Relaxed structures from a DFT study of Al2O3 (R-3c); corundum-type structure, in biaxial tension in (10-10)

They can include metastable forms, forms that only their symmetry keeps from distorting, and reference structures, such as a clean host or a free molecule. Many lattices were held, and may come from another functional.

The crystal (Al2O3), relaxed in r2SCAN with its biaxial tensile strain held at 0.8% and its other strains free:
{"group": "C2/c", "cell": {"a": 8.2, "b": 4.793, "c": 5.153, "beta": 122.14}, "sites": [["Al", "8f", 0.1011, 0.2496, 0.555], ["O", "4e", 0, 0.444, 0.75], ["O", "8f", 0.1532, 0.0971, 0.2495]]}

The crystal (Al2O3), relaxed in r2SCAN with its biaxial tensile strain held at 2% and its other strains free:
{"group": "C2/c", "cell": {"a": 8.15, "b": 4.851, "c": 5.196, "beta": 121.81}, "sites": [["Al", "8f", 0.0999, 0.2492, 0.5543], ["O", "4e", 0, 0.4441, 0.75], ["O", "8f", 0.1532, 0.0975, 0.2488]]}

The crystal (Al2O3), relaxed in r2SCAN with its biaxial tensile strain held at 4% and its other strains free:
{"group": "C2/c", "cell": {"a": 8.071, "b": 4.946, "c": 5.272, "beta": 121.38}, "sites": [["Al", "8f", 0.098, 0.2486, 0.5535], ["O", "4e", 0, 0.4434, 0.75], ["O", "8f", 0.1533, 0.0989, 0.2474]]}

The crystal (Al2O3), relaxed in r2SCAN with its biaxial tensile strain held at 6% and its other strains free:
{"group": "C2/c", "cell": {"a": 8.001, "b": 5.041, "c": 5.356, "beta": 121.08}, "sites": [["Al", "8f", 0.0962, 0.2481, 0.5531], ["O", "4e", 0, 0.4416, 0.75], ["O", "8f", 0.1534, 0.1008, 0.2463]]}

The crystal (Al2O3), relaxed in r2SCAN with its biaxial tensile strain held at 8% and its other strains free:
{"group": "C2/c", "cell": {"a": 7.944, "b": 5.136, "c": 5.449, "beta": 120.96}, "sites": [["Al", "8f", 0.0944, 0.2479, 0.5533], ["O", "4e", 0, 0.4381, 0.75], ["O", "8f", 0.1534, 0.1038, 0.2451]]}

The crystal (Al2O3), relaxed in r2SCAN with its biaxial tensile strain held at 10% and its other strains free:
{"group": "C2/c", "cell": {"a": 7.895, "b": 5.231, "c": 5.575, "beta": 121.5}, "sites": [["Al", "8f", 0.0932, 0.2539, 0.057], ["O", "4e", 0, 0.07, 0.25], ["O", "8f", 0.1532, 0.3924, 0.7434]]}

The crystal (Al2O3), relaxed in r2SCAN with its biaxial tensile strain held at 12% and its other strains free:
{"group": "C2/c", "cell": {"a": 8.262, "b": 5.326, "c": 6.216, "beta": 131.57}, "sites": [["Al", "8f", 0.1039, 0.2797, 0.6219], ["O", "4e", 0, 0.1157, 0.75], ["O", "8f", 0.1527, 0.3859, 0.2246]]}

The crystal (Al2O3), relaxed in r2SCAN with its biaxial tensile strain held at 11% and its other strains free:
{"group": "C2/c", "cell": {"a": 8.018, "b": 5.278, "c": 5.899, "beta": 126.72}, "sites": [["Al", "8f", 0.0974, 0.2641, 0.092], ["O", "4e", 0, 0.086, 0.25], ["O", "8f", 0.1515, 0.3945, 0.7265]]}

The crystal (Al2O3), relaxed in r2SCAN with its biaxial tensile strain held at 10.5% and its other strains free:
{"group": "C2/c", "cell": {"a": 7.935, "b": 5.255, "c": 5.736, "beta": 124.13}, "sites": [["Al", "8f", 0.095, 0.2577, 0.0743], ["O", "4e", 0, 0.0742, 0.25], ["O", "8f", 0.1519, 0.3957, 0.7324]]}

The crystal (Al2O3), relaxed in r2SCAN with its biaxial tensile strain held at 10.25% and its other strains free:
{"group": "C2/c", "cell": {"a": 7.9, "b": 5.243, "c": 5.625, "beta": 122.24}, "sites": [["Al", "8f", 0.0939, 0.2558, 0.0627], ["O", "4e", 0, 0.0717, 0.25], ["O", "8f", 0.1527, 0.3941, 0.7398]]}

The crystal (Al2O3), relaxed in r2SCAN with its biaxial tensile strain held at 9.39% and its other strains free:
{"group": "C2/c", "cell": {"a": 7.908, "b": 5.202, "c": 5.522, "beta": 121.07}, "sites": [["Al", "8f", 0.0936, 0.2534, 0.055], ["O", "4e", 0, 0.0678, 0.25], ["O", "8f", 0.1534, 0.3934, 0.7449]]}

The crystal (Al2O3), relaxed in r2SCAN with its biaxial tensile strain held at 9.79% and its other strains free:
{"group": "C2/c", "cell": {"a": 7.902, "b": 5.221, "c": 5.574, "beta": 121.69}, "sites": [["Al", "8f", 0.0933, 0.2535, 0.0579], ["O", "4e", 0, 0.0675, 0.25], ["O", "8f", 0.1531, 0.3939, 0.7419]]}

The crystal (Al2O3), relaxed in PBEsol with its biaxial tensile strain held at 0.8% and its other strains free:
{"group": "C2/c", "cell": {"a": 8.233, "b": 4.814, "c": 5.167, "beta": 122.17}, "sites": [["Al", "8f", 0.1013, 0.2496, 0.5557], ["O", "4e", 0, 0.4445, 0.75], ["O", "8f", 0.1529, 0.0973, 0.2495]]}

The crystal (Al2O3), relaxed in PBEsol with its biaxial tensile strain held at 2% and its other strains free:
{"group": "C2/c", "cell": {"a": 8.179, "b": 4.871, "c": 5.208, "beta": 121.83}, "sites": [["Al", "8f", 0.1001, 0.2491, 0.5549], ["O", "4e", 0, 0.4447, 0.75], ["O", "8f", 0.153, 0.0977, 0.2487]]}

The crystal (Al2O3), relaxed in PBEsol with its biaxial tensile strain held at 4% and its other strains free:
{"group": "C2/c", "cell": {"a": 8.098, "b": 4.966, "c": 5.285, "beta": 121.38}, "sites": [["Al", "8f", 0.0981, 0.2486, 0.0539], ["O", "4e", 0, 0.4443, 0.25], ["O", "8f", 0.1532, 0.0987, 0.7474]]}

The crystal (Al2O3), relaxed in PBEsol with its biaxial tensile strain held at 6% and its other strains free:
{"group": "C2/c", "cell": {"a": 8.029, "b": 5.062, "c": 5.368, "beta": 121.06}, "sites": [["Al", "8f", 0.0963, 0.2483, 0.5533], ["O", "4e", 0, 0.443, 0.75], ["O", "8f", 0.1533, 0.1005, 0.2462]]}

The crystal (Al2O3), relaxed in PBEsol with its biaxial tensile strain held at 8% and its other strains free:
{"group": "C2/c", "cell": {"a": 7.967, "b": 5.157, "c": 5.46, "beta": 120.94}, "sites": [["Al", "8f", 0.0944, 0.2482, 0.5533], ["O", "4e", 0, 0.4401, 0.75], ["O", "8f", 0.1533, 0.1031, 0.2453]]}

The crystal (Al2O3), relaxed in PBEsol with its biaxial tensile strain held at 10% and its other strains free:
{"group": "C2/c", "cell": {"a": 7.913, "b": 5.253, "c": 5.566, "beta": 121.08}, "sites": [["Al", "8f", 0.0926, 0.252, 0.0539], ["O", "4e", 0, 0.0651, 0.25], ["O", "8f", 0.1534, 0.3932, 0.7446]]}

The crystal (Al2O3), relaxed in PBEsol with its biaxial tensile strain held at 12% and its other strains free:
{"group": "C2/c", "cell": {"a": 8.106, "b": 5.348, "c": 6.068, "beta": 128.72}, "sites": [["Al", "8f", 0.1004, 0.2712, 0.106], ["O", "4e", 0, 0.0993, 0.25], ["O", "8f", 0.1508, 0.3917, 0.7253]]}

The crystal (Al2O3), relaxed in PBEsol with its biaxial tensile strain held at 11% and its other strains free:
{"group": "C2/c", "cell": {"a": 7.89, "b": 5.301, "c": 5.625, "beta": 121.28}, "sites": [["Al", "8f", 0.0918, 0.2522, 0.0548], ["O", "4e", 0, 0.0689, 0.25], ["O", "8f", 0.1534, 0.3908, 0.7443]]}

The crystal (Al2O3), relaxed in PBEsol with its biaxial tensile strain held at 11.5% and its other strains free:
{"group": "C2/c", "cell": {"a": 8.0, "b": 5.324, "c": 5.904, "beta": 126.12}, "sites": [["Al", "8f", 0.0967, 0.2624, 0.0881], ["O", "4e", 0, 0.0825, 0.25], ["O", "8f", 0.1511, 0.3952, 0.7273]]}

The crystal (Al2O3), relaxed in PBEsol with its biaxial tensile strain held at 11.25% and its other strains free:
{"group": "C2/c", "cell": {"a": 7.886, "b": 5.313, "c": 5.642, "beta": 121.37}, "sites": [["Al", "8f", 0.0917, 0.2525, 0.0553], ["O", "4e", 0, 0.0701, 0.25], ["O", "8f", 0.1533, 0.3902, 0.7438]]}

The crystal (Al2O3), relaxed in PBEsol with its biaxial tensile strain held at 10.5% and its other strains free:
{"group": "C2/c", "cell": {"a": 7.901, "b": 5.277, "c": 5.595, "beta": 121.18}, "sites": [["Al", "8f", 0.0922, 0.2522, 0.0544], ["O", "4e", 0, 0.0671, 0.25], ["O", "8f", 0.1534, 0.392, 0.7443]]}

The crystal (Al2O3), relaxed in PBEsol with its biaxial tensile strain held at 10.75% and its other strains free:
{"group": "C2/c", "cell": {"a": 7.897, "b": 5.289, "c": 5.612, "beta": 121.27}, "sites": [["Al", "8f", 0.0922, 0.2524, 0.0552], ["O", "4e", 0, 0.0682, 0.25], ["O", "8f", 0.1532, 0.3916, 0.7441]]}

The crystal (Al2O3), relaxed in PBEsol with its biaxial tensile strain held at 10.28% and its other strains free:
{"group": "C2/c", "cell": {"a": 7.909, "b": 5.266, "c": 5.597, "beta": 121.42}, "sites": [["Al", "8f", 0.0928, 0.2528, 0.0563], ["O", "4e", 0, 0.0664, 0.25], ["O", "8f", 0.1531, 0.3933, 0.7428]]}

The crystal (Al2O3), relaxed in RPBE with its biaxial tensile strain held at 0.8% and its other strains free:
{"group": "C2/c", "cell": {"a": 8.344, "b": 4.877, "c": 5.244, "beta": 122.13}, "sites": [["Al", "8f", 0.1014, 0.2496, 0.0559], ["O", "4e", 0, 0.4436, 0.25], ["O", "8f", 0.1532, 0.0972, 0.7495]]}

The crystal (Al2O3), relaxed in RPBE with its biaxial tensile strain held at 2% and its other strains free:
{"group": "C2/c", "cell": {"a": 8.291, "b": 4.935, "c": 5.289, "beta": 121.83}, "sites": [["Al", "8f", 0.1001, 0.2491, 0.5552], ["O", "4e", 0, 0.4433, 0.75], ["O", "8f", 0.1532, 0.0979, 0.2486]]}

The crystal (Al2O3), relaxed in RPBE with its biaxial tensile strain held at 4% and its other strains free:
{"group": "C2/c", "cell": {"a": 8.212, "b": 5.032, "c": 5.371, "beta": 121.46}, "sites": [["Al", "8f", 0.0982, 0.2486, 0.0545], ["O", "4e", 0, 0.442, 0.25], ["O", "8f", 0.1532, 0.0995, 0.7472]]}

The crystal (Al2O3), relaxed in RPBE with its biaxial tensile strain held at 6% and its other strains free:
{"group": "C2/c", "cell": {"a": 8.143, "b": 5.129, "c": 5.463, "beta": 121.28}, "sites": [["Al", "8f", 0.0963, 0.2481, 0.0545], ["O", "4e", 0, 0.4393, 0.25], ["O", "8f", 0.1532, 0.102, 0.7458]]}

The crystal (Al2O3), relaxed in RPBE with its biaxial tensile strain held at 8% and its other strains free:
{"group": "C2/c", "cell": {"a": 8.084, "b": 5.225, "c": 5.564, "beta": 121.3}, "sites": [["Al", "8f", 0.0946, 0.2523, 0.5554], ["O", "4e", 0, 0.0653, 0.75], ["O", "8f", 0.1531, 0.3944, 0.2444]]}

The crystal (Al2O3), relaxed in RPBE with its biaxial tensile strain held at 10% and its other strains free:
{"group": "C2/c", "cell": {"a": 8.192, "b": 5.322, "c": 5.977, "beta": 127.11}, "sites": [["Al", "8f", 0.098, 0.264, 0.5945], ["O", "4e", 0, 0.087, 0.75], ["O", "8f", 0.1518, 0.3938, 0.2258]]}

The crystal (Al2O3), relaxed in RPBE with its biaxial tensile strain held at 9% and its other strains free:
{"group": "C2/c", "cell": {"a": 8.061, "b": 5.274, "c": 5.649, "beta": 121.96}, "sites": [["Al", "8f", 0.0945, 0.2545, 0.0604], ["O", "4e", 0, 0.071, 0.25], ["O", "8f", 0.1528, 0.3935, 0.7418]]}

The crystal (Al2O3), relaxed in RPBE with its biaxial tensile strain held at 9.5% and its other strains free:
{"group": "C2/c", "cell": {"a": 8.104, "b": 5.298, "c": 5.813, "beta": 124.55}, "sites": [["Al", "8f", 0.0956, 0.2575, 0.0766], ["O", "4e", 0, 0.0749, 0.25], ["O", "8f", 0.1519, 0.3954, 0.7316]]}

The crystal (Al2O3), relaxed in RPBE with its biaxial tensile strain held at 9.25% and its other strains free:
{"group": "C2/c", "cell": {"a": 8.078, "b": 5.286, "c": 5.737, "beta": 123.37}, "sites": [["Al", "8f", 0.0949, 0.2556, 0.5687], ["O", "4e", 0, 0.0712, 0.75], ["O", "8f", 0.1521, 0.3954, 0.2354]]}

The crystal (Al2O3), relaxed in RPBE with its biaxial tensile strain held at 8.5% and its other strains free:
{"group": "C2/c", "cell": {"a": 8.073, "b": 5.249, "c": 5.615, "beta": 121.79}, "sites": [["Al", "8f", 0.0947, 0.2538, 0.5591], ["O", "4e", 0, 0.0683, 0.75], ["O", "8f", 0.1529, 0.3945, 0.2424]]}
